Relaxed crystal structures

MnReF6 (I4/m), relaxed in r2SCAN+U:
{"group": "I4/m", "cell": {"a": 5.593, "c": 8.11}, "sites": [["Mn", "2a", 0, 0, 0], ["Re", "2b", 0, 0, 0.5], ["F", "4e", 0, 0, 0.2588], ["F", "8h", 0.3173, 0.2014, 0]]}

MnOsF7 (P3m1), relaxed in r2SCAN+U:
{"group": "P3m1", "cell": {"a": 6.392, "c": 4.141}, "sites": [["Mn", "1a", 0, 0, 0], ["Os", "1b", "1/3", "2/3", 0.2627], ["F", "1a", 0, 0, 0.4999], ["F", "3d", 0.189, 0.811, 0.9999], ["F", "3d", 0.4768, 0.5232, 0.4917]]}

MnRuF7 (P3m1), relaxed in r2SCAN+U:
{"group": "P3m1", "cell": {"a": 6.294, "c": 4.131}, "sites": [["Mn", "1a", 0, 0, 0], ["Ru", "1b", "1/3", "2/3", 0.2565], ["F", "1a", 0, 0, 0.4975], ["F", "3d", 0.1887, 0.8113, -0.0107], ["F", "3d", 0.4776, 0.5224, 0.4823]]}
